Relaxed structures: amorphous Ni55Zr45

A learned potential made each cell by melting and quenching, and DFT then relaxed it at 0 K.

A cell of the glass, with its volume free (Ni55Zr45), relaxed in r2SCAN:
100
Lattice="11.6476 0 0 0 11.6476 0 0 0 11.6476" pbc="T T T"
Zr 3.632 4.383 0.041
Zr 10.915 10.454 0.044
Ni 2.682 2.067 0.124
Zr 2.366 7.156 0.254
Zr 6.009 10.618 0.426
Ni 10.425 3.534 0.48
Ni 6.366 4.328 0.642
Ni 8.559 5.509 0.597
Ni 11.263 5.975 0.62
Ni 7.159 8.294 0.591
Ni 1.027 4.176 1.205
Ni 6.947 1.24 1.263
Zr 2.324 10.332 1.314
Ni 4.331 0.724 1.374
Ni 0.454 8.391 1.361
Ni 8.472 10.553 1.382
Zr 9.513 7.948 1.521
Zr 0.659 1.709 1.721
Zr 9.328 1.316 2.011
Ni 8.041 3.588 2.162
Ni 4.456 5.516 2.178
Zr 4.813 8.266 2.275
Zr 5.323 2.897 2.452
Ni 2.795 3.352 2.508
Ni 11.089 10.658 2.477
Zr 10.227 4.927 2.721
Zr 6.976 5.939 2.845
Zr 1.792 5.886 2.894
Ni 7.273 8.874 2.874
Ni 2.459 8.334 3.083
Ni 4.015 10.536 3.257
Zr 6.433 11.593 3.397
Ni 1.509 10.63 3.768
Zr 2.989 1.104 3.859
Ni 9.364 7.254 3.988
Zr 0.093 8.482 4.094
Zr 9.12 10.117 4.057
Ni 10.018 2.87 4.182
Ni 4.506 6.932 4.357
Zr 11.332 0.634 4.701
Zr 0.926 3.34 4.661
Ni 5.597 9.426 4.664
Zr 7.467 3.181 4.785
Zr 3.9 4.52 4.77
Ni 8.636 0.854 5.033
Ni 5.074 2.285 5.127
Ni 8.636 5.324 5.346
Ni 2.026 6.678 5.303
Zr 7.241 7.747 5.42
Zr 11.195 5.722 5.54
Zr 3.165 9.068 5.545
Ni 6.156 5.415 5.668
Ni 2.007 11.37 6.047
Zr 4.952 11.583 6.035
Ni 9.781 8.603 6.146
Ni 7.383 10.495 6.062
Ni 11.571 10.209 6.165
Ni 7.018 1.309 6.709
Ni 4.196 6.665 6.725
Zr 9.92 2.985 6.838
Ni 5.511 9.008 7.13
Zr 2.62 1.855 7.165
Ni 0.076 1.108 7.285
Ni 7.739 4.415 7.448
Zr 0.758 7.952 7.37
Zr 9.41 11.335 7.384
Zr 2.292 5.121 7.475
Zr 5.237 3.66 7.584
Zr 9.286 6.684 7.701
Ni 3.486 10.655 7.839
Ni 0.459 3.371 7.869
Ni 7.889 8.862 7.885
Zr 6.281 6.566 8.203
Ni 4.94 1.269 8.368
Ni 11.43 5.636 8.372
Ni 10.378 9.199 8.43
Zr 0.864 10.792 8.643
Zr 6.348 10.904 8.74
Zr 7.742 2.109 8.912
Zr 3.669 8.276 8.917
Ni 3.415 3.026 9.449
Ni 4.115 5.578 9.355
Ni 1.395 1.758 9.466
Ni 1.7 6.68 9.532
Ni 6.615 4.457 9.824
Zr 9.336 4.643 9.896
Ni 6.153 8.664 9.85
Zr 10.536 1.623 10.148
Ni 8.143 6.998 10.209
Zr 3.475 11.61 10.18
Zr 8.551 9.593 10.317
Zr 0.877 4.199 10.358
Zr 11.048 7.531 10.36
Ni 1.65 9.242 10.591
Ni 8.194 0.455 10.895
Zr 5.539 2.125 10.903
Ni 1.134 0.217 11.17
Zr 5.701 6.555 11.342
Ni 4.164 9.003 11.348
Ni 8.166 2.936 11.425

A cell of the glass, with its volume free (Ni55Zr45), relaxed in r2SCAN:
100
Lattice="11.6706 0 0 0 11.6706 0 0 0 11.6706" pbc="T T T"
Zr 4.87 1.173 0.33
Ni 2.835 8.61 0.26
Zr 10.294 7.798 0.354
Ni 9.363 4.692 0.549
Zr 5.245 8.872 0.548
Zr 5.039 4.374 0.643
Ni 11.419 3.352 0.708
Zr 0.835 10.152 0.714
Zr 1.972 4.741 0.79
Ni 3.37 10.87 0.832
Ni 7.193 3.172 1.05
Zr 7.494 6.276 1.152
Ni 1.192 7.164 1.249
Ni 3.253 2.678 1.724
Zr 7.759 0.728 1.876
Ni 10.229 10.007 1.862
Zr 10.851 0.963 1.98
Zr 7.776 9.245 2.06
Ni 5.51 11.366 2.393
Zr 11.123 5.439 2.499
Zr 3.824 6.994 2.463
Ni 0.943 2.648 2.608
Ni 2.78 9.409 2.734
Zr 8.79 3.493 2.917
Ni 6.388 4.859 2.945
Zr 2.796 0.485 2.968
Ni 3.72 4.594 2.992
Ni 9.514 7.674 2.993
Zr 5.416 2.493 3.346
Ni 6.235 7.361 3.353
Zr 0.452 8.277 3.409
Ni 0.602 10.782 3.359
Ni 1.927 6.071 4.117
Zr 5.159 9.598 4.147
Ni 9.329 1.411 4.246
Zr 9.765 10.418 4.283
Ni 11.018 3.511 4.374
Zr 2.188 3.479 4.615
Zr 8.327 6.122 4.688
Ni 7.725 8.811 4.738
Ni 4.58 0.464 4.797
Ni 3.487 7.825 4.942
Ni 7.164 3.506 4.99
Zr 0.173 1.068 5.055
Zr 4.986 5.292 5.075
Zr 7.225 0.452 5.229
Ni 10.232 7.961 5.369
Zr 2.38 10.233 5.548
Zr 11.562 5.585 5.79
Ni 1.102 7.923 5.798
Ni 2.611 1.307 5.992
Ni 4.724 2.77 6.032
Ni 11.539 10.101 6.173
Ni 9.792 0.293 6.496
Zr 9.492 3.064 6.505
Zr 5.954 7.643 6.562
Ni 6.367 10.19 6.577
Ni 0.459 2.972 6.825
Ni 6.818 2.317 7.021
Ni 9.411 6.285 7.092
Zr 8.744 9.375 7.059
Zr 2.819 6.739 7.289
Ni 4.141 9.272 7.349
Zr 4.628 0.309 7.383
Zr 7.183 4.951 7.409
Ni 4.706 5.003 7.656
Zr 2.765 3.341 7.774
Zr 11.264 8.055 7.916
Ni 1.828 9.234 8.031
Zr 0.967 0.304 8.053
Ni 0.494 5.542 8.315
Zr 7.914 0.579 8.519
Ni 10.271 10.829 8.542
Ni 10.414 1.673 8.574
Ni 7.754 7.394 8.642
Ni 8.296 3.114 8.887
Zr 5.561 2.909 9.249
Zr 6.205 9.47 9.177
Ni 3.159 1.328 9.368
Ni 3.835 8.053 9.506
Ni 2.974 5.263 9.558
Ni 9.47 8.736 9.611
Zr 0.401 3.455 9.701
Zr 9.365 5.613 9.68
Ni 5.403 0.155 9.788
Zr 5.69 6.304 9.838
Zr 3.053 10.445 9.93
Ni 0.182 9.705 9.96
Zr 1.418 7.265 10.236
Ni 11.426 0.487 10.528
Ni 7.252 4.354 10.672
Ni 3.28 3.228 10.792
Ni 7.183 1.522 10.894
Zr 9.469 2.376 11.099
Ni 7.671 8.284 11.13
Zr 9.315 10.778 11.145
Ni 11.427 5.549 11.314
Ni 3.762 6.485 11.55
Ni 6.743 10.825 11.579
Zr 1.72 1.426 11.663

A cell of the glass, with its volume free (Ni55Zr45), relaxed in r2SCAN:
100
Lattice="11.6466 0 0 0 11.6466 0 0 0 11.6466" pbc="T T T"
Ni 4.781 2.444 0.03
Zr 7.82 8.004 0.012
Ni 0.288 2.464 0.227
Ni 4.369 5.076 0.523
Ni 7.138 10.528 0.551
Zr 4.609 10.91 0.709
Ni 2.491 3.568 0.792
Zr 1.985 6.247 0.81
Ni 8.57 5.359 0.869
Zr 1.263 10.651 1.035
Ni 7.298 3.238 1.266
Ni 3.08 8.841 1.317
Ni 0.008 4.619 1.465
Ni 0.23 8.266 1.531
Zr 9.705 9.945 1.547
Ni 8.522 0.794 1.646
Ni 5.694 8.704 1.564
Ni 6.108 1.148 1.693
Ni 3.471 1.185 1.913
Ni 10.968 0.745 2.132
Zr 6.387 6.144 2.097
Ni 3.916 6.902 2.412
Zr 9.695 3.041 2.539
Zr 4.821 3.422 2.486
Zr 9.886 6.562 2.611
Zr 1.33 2.423 2.652
Ni 7.836 8.406 2.744
Ni 7.002 10.682 2.826
Ni 3.112 10.651 3.123
Ni 7.821 4.477 3.328
Ni 7.299 2.075 3.554
Zr 1.804 8.411 3.646
Zr 2.229 5.283 3.695
Ni 10.814 9.285 3.696
Zr 5.285 0.434 3.985
Ni 11.48 4.498 4.136
Zr 5.304 8.622 4.096
Zr 0.642 11.371 4.113
Zr 9.051 11.633 4.142
Ni 4.813 5.62 4.301
Ni 2.823 1.054 4.458
Ni 10.988 2.071 4.489
Ni 7.225 6.496 4.545
Ni 11.226 7.099 4.585
Ni 3.657 3.364 4.707
Zr 8.682 8.439 5.205
Ni 6.99 10.321 5.241
Ni 8.788 2.567 5.414
Zr 6.383 3.79 5.415
Zr 9.363 5.198 5.447
Ni 3.256 7.336 5.455
Zr 1.406 2.863 5.923
Zr 3.1 10.332 5.859
Ni 5.569 6.98 6.149
Zr 0.877 6.108 6.37
Zr 11.436 9.482 6.428
Zr 4.155 1.692 6.642
Zr 7.196 0.901 6.673
Ni 10.774 3.475 6.671
Ni 1.387 0.316 6.783
Zr 10.46 0.826 6.79
Zr 3.815 5.086 6.805
Ni 5.363 10.766 6.822
Ni 10.225 7.205 6.891
Ni 8.727 10.477 7.028
Ni 1.961 8.364 7.222
Ni 6.835 8.835 7.208
Zr 7.349 6.081 7.653
Ni 5.789 3.736 8.024
Zr 4.368 8.38 8.025
Ni 1.381 4.295 8.133
Zr 8.421 3.14 8.253
Ni 2.413 1.799 8.45
Ni 3.727 11.291 8.504
Zr 10.532 5.359 8.645
Ni 0.047 8.139 8.825
Zr 9.127 8.496 8.806
Ni 10.487 10.682 8.773
Ni 8.68 0.612 8.926
Ni 4.877 5.926 9.001
Zr 0.04 2.393 9.09
Zr 1.356 10.483 9.128
Zr 5.221 1.608 9.289
Zr 1.977 6.635 9.298
Ni 6.609 7.643 9.459
Zr 6.352 10.314 9.452
Zr 3.294 3.987 9.91
Ni 8.536 5.969 10.066
Ni 3.454 9.872 10.445
Ni 8.793 10.367 10.584
Ni 0.712 4.543 10.698
Zr 6.478 4.556 10.725
Ni 11.026 9.436 10.9
Zr 2.472 1.234 11.015
Ni 1.567 8.444 11.04
Zr 10.551 0.447 11.146
Zr 7.409 1.243 11.079
Zr 9.657 3.605 11.133
Zr 4.577 7.551 11.186
Zr 10.832 6.821 11.256

A cell of the glass, with its volume free (Ni55Zr45), relaxed in r2SCAN:
100
Lattice="11.6435 0 0 0 11.6435 0 0 0 11.6435" pbc="T T T"
Ni 8.169 3.602 0.011
Ni 3.321 6.928 0.025
Ni 3.989 4.086 0.067
Ni 1.684 4.942 0.112
Zr 4.094 9.6 0.118
Ni 9.729 11.283 0.325
Ni 10.697 6.211 0.462
Zr 1.183 7.611 1.142
Ni 5.761 11.311 1.097
Ni 6.153 4.835 1.239
Zr 0.684 11.036 1.182
Zr 9.733 2.056 1.338
Zr 2.527 2.374 1.309
Ni 8.669 7.63 1.408
Zr 5.881 2.349 1.466
Zr 5.941 7.371 1.555
Ni 7.901 0.501 1.892
Ni 10.553 9.459 1.902
Zr 0.244 4.526 2.244
Zr 8.562 4.876 2.281
Zr 3.408 5.33 2.275
Ni 3.329 8.226 2.351
Ni 0.465 1.651 2.529
Zr 8.021 9.815 2.568
Zr 3.567 11.518 2.659
Ni 10.253 0.013 2.831
Ni 5.379 9.481 2.847
Ni 1.12 9.311 3.128
Zr 10.62 7.347 3.167
Ni 6.083 0.417 3.446
Ni 7.653 2.393 3.451
Ni 4.413 2.283 3.56
Ni 1.629 6.763 3.616
Zr 5.654 4.518 4.079
Zr 10.37 2.734 4.268
Zr 2.01 2.855 4.349
Ni 3.161 9.736 4.321
Zr 7.614 7.428 4.408
Ni 9.561 5.404 4.503
Ni 10.477 9.762 4.457
Zr 0.813 11.537 4.517
Zr 4.321 7.455 4.714
Zr 8.623 0.256 4.755
Ni 2.908 5.273 5.147
Ni 3.78 0.516 5.205
Ni 7.847 4.014 5.212
Zr 5.867 10.348 5.175
Zr 0.187 5.323 5.376
Ni 10.058 7.581 5.61
Zr 1.016 8.374 5.596
Ni 8.426 9.527 5.799
Zr 6.038 1.92 5.939
Ni 3.89 3.177 5.927
Ni 6.571 5.938 6.059
Ni 0.184 2.655 6.414
Zr 3.517 9.729 6.898
Zr 10.675 0.424 7.033
Zr 8.999 2.789 7.072
Ni 1.004 10.594 7.055
Zr 8.904 5.928 7.223
Ni 2.559 6.914 7.166
Zr 2.441 1.145 7.261
Zr 4.602 5.307 7.344
Zr 6.557 8.23 7.333
Ni 4.954 0.204 7.547
Ni 6.765 3.968 7.484
Ni 0.018 6.722 7.482
Zr 1.832 4.262 7.64
Zr 10.284 8.972 7.724
Zr 7.639 11.182 7.946
Ni 10.905 4.394 8.076
Ni 4.43 2.706 8.285
Ni 1.356 8.726 8.403
Ni 6.868 1.829 8.651
Ni 0.149 2.187 8.803
Ni 6.646 6.123 8.812
Ni 5.484 9.962 9.011
Ni 3.057 10.668 9.222
Ni 8.583 4.231 9.259
Zr 3.865 7.811 9.252
Ni 8.308 8.264 9.289
Ni 10.165 6.426 9.489
Ni 9.541 10.589 9.551
Ni 3.351 5.163 9.675
Zr 0.509 11.261 9.687
Zr 1.063 6.591 9.821
Zr 9.394 1.51 9.902
Zr 2.371 2.624 10.064
Zr 6.05 3.729 10.118
Zr 4.954 0.619 10.175
Ni 6.098 8.078 10.397
Zr 10.909 4.098 10.672
Ni 1.679 9.163 10.782
Ni 5.33 5.987 10.931
Zr 8.081 6.197 10.994
Zr 10.372 8.658 11.049
Zr 7.389 10.125 11.108
Ni 7.275 1.176 11.249
Ni 2.59 0.219 11.384
Ni 0.238 1.651 11.425

A cell of the glass, with its volume free (Ni55Zr45), relaxed in r2SCAN:
100
Lattice="11.6481 0 0 0 11.6481 0 0 0 11.6481" pbc="T T T"
Ni 10.884 11.12 0.075
Ni 4.667 0.609 0.414
Zr 11.448 2.231 0.523
Ni 8.494 3.13 0.538
Ni 1.428 4.386 0.503
Ni 2.829 2.41 0.728
Ni 2.251 9.03 0.817
Zr 2.045 0.025 0.851
Ni 7.006 10.427 0.926
Zr 5.877 2.928 1.047
Ni 9.301 7.277 1.086
Ni 5.449 5.632 1.236
Zr 10.808 5.348 1.276
Ni 1.483 6.73 1.278
Zr 8.931 0.549 1.524
Zr 4.647 10.026 1.651
Zr 6.858 7.846 1.92
Ni 9.185 9.571 1.868
Zr 3.237 4.699 2.125
Zr 0.23 9.554 2.289
Ni 3.659 7.543 2.449
Ni 6.23 0.616 2.45
Ni 11.528 0.631 2.457
Ni 9.982 3.084 2.49
Zr 7.949 5.011 2.868
Ni 7.76 2.448 3.1
Zr 3.802 1.525 3.173
Ni 2.619 9.845 3.23
Zr 0.735 3.049 3.322
Ni 5.457 3.653 3.337
Zr 9.709 7.759 3.744
Zr 1.437 6.8 3.84
Zr 7.527 10.292 3.814
Ni 10.285 10.522 3.813
Ni 10.62 5.349 3.859
Ni 5.359 8.707 3.964
Zr 4.985 6.103 4.248
Ni 4.851 11.072 4.323
Ni 7.296 7.291 4.453
Zr 9.72 1.145 4.56
Ni 2.641 4.646 4.69
Zr 1.197 11.582 4.743
Ni 9.35 3.622 4.831
Ni 0.651 9.017 4.96
Zr 6.533 1.529 5.06
Ni 6.903 4.253 5.097
Ni 2.271 2.401 5.223
Zr 3.412 9.072 5.536
Ni 4.579 3.373 5.643
Ni 11.574 2.216 5.88
Zr 0.094 4.676 6.006
Ni 10.815 7.12 5.955
Zr 8.538 5.789 6.257
Zr 10.218 10.019 6.274
Zr 3.896 0.724 6.428
Ni 3.402 6.212 6.359
Ni 5.839 7.537 6.361
Ni 8.318 8.35 6.396
Zr 6.35 10.13 6.636
Ni 8.336 0.321 6.737
Ni 6.82 3.113 7.12
Ni 1.491 1.159 7.226
Zr 1.398 7.288 7.23
Zr 9.246 2.759 7.329
Ni 10.751 0.537 7.392
Zr 2.576 3.65 7.569
Zr 5.476 5.232 7.567
Zr 1.722 10.291 7.949
Ni 6.304 0.75 8.02
Ni 4.765 2.639 8.111
Ni 10.392 5.383 8.112
Ni 4.361 10.646 8.181
Ni 0.07 3.211 8.265
Zr 10.331 7.965 8.421
Ni 8.384 10.041 8.409
Zr 4.217 8.175 8.498
Ni 7.954 5.126 8.812
Zr 7.282 7.686 8.82
Ni 3.163 5.964 8.946
Ni 10.762 10.303 9.305
Zr 0.382 0.914 9.549
Zr 3.565 0.999 9.715
Zr 6.826 2.879 9.717
Ni 1.88 8.096 9.722
Zr 8.977 0.617 9.755
Zr 0.818 5.479 9.865
Ni 5.584 5.969 10.051
Zr 6.104 10.684 10.057
Ni 1.572 2.952 10.233
Zr 9.894 3.718 10.18
Ni 9.789 6.428 10.341
Zr 3.882 4.04 10.474
Ni 1.28 10.305 10.508
Ni 3.631 9.88 10.596
Ni 5.966 8.312 11.115
Zr 8.757 9.293 11.054
Zr 11.547 8.189 11.32
Ni 7.063 0.986 11.502
Zr 7.647 5.644 11.467
Zr 3.634 7.098 11.494

A cell of the glass, with its volume free (Ni55Zr45), relaxed in r2SCAN:
100
Lattice="11.6444 0 0 0 11.6444 0 0 0 11.6444" pbc="T T T"
Zr 7.216 1.075 0.194
Ni 10.731 7.012 0.204
Ni 0.831 2.868 0.279
Ni 2.562 4.772 0.526
Ni 0.749 0.29 0.617
Zr 3.184 2.145 0.553
Ni 0.084 9.494 0.596
Zr 5.847 3.701 0.801
Ni 8.092 10.433 1.048
Zr 10.135 1.85 1.076
Ni 6.689 8.272 1.066
Zr 10.893 4.615 1.178
Zr 1.274 7.304 1.429
Zr 8.092 6.028 1.464
Zr 4.299 6.397 1.618
Ni 3.397 8.818 1.796
Zr 5.536 10.415 1.757
Ni 3.172 11.556 1.829
Zr 9.689 8.653 2.058
Ni 10.471 11.166 2.139
Ni 5.393 1.334 2.162
Ni 7.99 3.161 2.441
Ni 3.972 3.437 2.735
Ni 10.397 6.261 2.831
Zr 0.989 1.841 2.922
Ni 6.084 5.007 2.884
Zr 1.249 10.269 2.945
Zr 8.154 0.645 3.105
Zr 1.725 4.767 3.132
Ni 10.342 3.672 3.421
Zr 6.179 7.899 3.608
Ni 7.955 9.774 3.601
Ni 11.611 8.008 3.807
Ni 3.911 9.908 3.793
Zr 3.663 0.798 4.152
Ni 10.565 1.196 4.208
Zr 8.053 5.283 4.306
Zr 6.139 2.58 4.394
Zr 2.603 7.646 4.422
Ni 5.992 11.048 4.381
Ni 9.049 7.687 4.495
Zr 4.495 5.242 4.847
Ni 2.837 3.194 4.935
Zr 10.181 10.351 4.874
Ni 0.995 0.087 5.12
Ni 0.393 3.27 5.196
Zr 11.018 5.862 5.28
Ni 8.067 0.268 5.555
Zr 9.198 2.916 5.662
Ni 5.036 8.955 5.664
Ni 0.763 9.134 5.657
Ni 1.905 5.303 5.859
Ni 6.151 6.829 6.15
Zr 7.679 9.047 6.2
Ni 6.362 4.33 6.398
Zr 2.927 10.113 6.527
Ni 11.058 1.352 6.639
Ni 4.592 2.377 6.562
Ni 10.253 8.172 6.743
Zr 2.085 1.576 6.845
Ni 3.685 7.041 6.858
Zr 5.668 11.617 6.855
Ni 7.014 2.132 7.055
Zr 8.29 5.841 7.186
Zr 1.27 7.337 7.579
Zr 11.608 10.588 7.628
Zr 0.175 3.826 7.677
Zr 3.525 4.464 7.741
Zr 8.906 0.656 7.973
Ni 10.713 6.014 8.01
Zr 5.263 8.424 8.246
Ni 9.304 3.34 8.266
Ni 5.618 5.777 8.327
Ni 9.022 9.855 8.296
Ni 7.814 7.745 8.776
Ni 2.361 11.433 8.773
Ni 2.762 9.019 9.011
Zr 4.174 1.662 9.184
Zr 6.841 3.473 9.244
Ni 6.605 0.71 9.32
Ni 4.636 10.696 9.254
Zr 10.465 8.206 9.482
Zr 0.464 1.412 9.744
Ni 2.242 3.329 9.738
Ni 0.591 10.305 10.005
Zr 9.267 5.47 10.135
Zr 3.392 6.655 10.132
Ni 9.011 1.707 10.206
Ni 4.485 4.25 10.321
Zr 0.78 5.327 10.34
Zr 7.033 9.887 10.266
Ni 10.561 3.365 10.409
Ni 1.131 8.022 10.542
Zr 6.359 6.534 10.666
Zr 9.922 10.974 10.928
Ni 4.745 8.642 11.138
Ni 8.578 8.007 11.267
Zr 2.72 10.273 11.332
Ni 4.861 0.242 11.352
Ni 8.275 3.724 11.635
